Relaxed crystal structures

CsMnS2 (P-1), relaxed in r2SCAN:
{"group": "P-1", "cell": {"a": 5.981, "b": 7.103, "c": 7.226, "alpha": 118.38, "beta": 103.72, "gamma": 99.52}, "sites": [["Cs", "2i", 0.2412, 0.1585, 0.3616], ["Mn", "2i", 0.2407, 0.5045, 0.9979], ["S", "2i", 0.1083, 0.6033, 0.2886], ["S", "2i", 0.4254, 0.2379, 0.9401]]}

NiMnS2 (R-3m), relaxed in r2SCAN:
{"group": "R-3m", "cell": {"a": 3.53, "c": 17.22}, "sites": [["Ni", "3a", 0, 0, 0], ["Mn", "3b", 0, 0, 0.5], ["S", "6c", 0, 0, 0.2547]]}

NiMnS2 (R-3m), relaxed in r2SCAN:
{"group": "R-3m", "cell": {"a": 3.499, "c": 16.82}, "sites": [["Ni", "3a", 0, 0, 0], ["Mn", "3b", 0, 0, 0.5], ["S", "6c", 0, 0, 0.2547]]}

NaVS2 (R-3m), relaxed in r2SCAN:
{"group": "R-3m", "cell": {"a": 3.552, "c": 19.75}, "sites": [["V", "3a", 0, 0, 0], ["Na", "3b", 0, 0, 0.5], ["S", "6c", 0, 0, 0.2641]]}

NiMnS2 (P-3m1), relaxed in r2SCAN:
{"group": "P-3m1", "cell": {"a": 3.524, "c": 5.726}, "sites": [["Ni", "1a", 0, 0, 0], ["Mn", "1b", 0, 0, 0.5], ["S", "2d", "1/3", "2/3", 0.2335]]}

MnVS2 (R-3m), relaxed in r2SCAN:
{"group": "R-3m", "cell": {"a": 3.615, "c": 17.678}, "sites": [["V", "3a", 0, 0, 0], ["Mn", "3b", 0, 0, 0.5], ["S", "6c", 0, 0, 0.2513]]}

CoMnS2 (P-3m1), relaxed in r2SCAN:
{"group": "P-3m1", "cell": {"a": 3.531, "c": 5.852}, "sites": [["Co", "1a", 0, 0, 0], ["Mn", "1b", 0, 0, 0.5], ["S", "2d", "1/3", "2/3", 0.2397]]}

NiMnS2 (P-3m1), relaxed in r2SCAN:
{"group": "P-3m1", "cell": {"a": 3.596, "c": 5.809}, "sites": [["Ni", "1a", 0, 0, 0], ["Mn", "1b", 0, 0, 0.5], ["S", "2d", "1/3", "2/3", 0.2287]]}

LiMnS2 (C2/m), relaxed in r2SCAN:
{"group": "C2/m", "cell": {"a": 6.476, "b": 3.371, "c": 6.057, "beta": 96.09}, "sites": [["Mn", "2a", 0, 0, 0], ["Li", "2c", 0, 0, 0.5], ["S", "4i", 0.6568, 0, 0.2304]]}
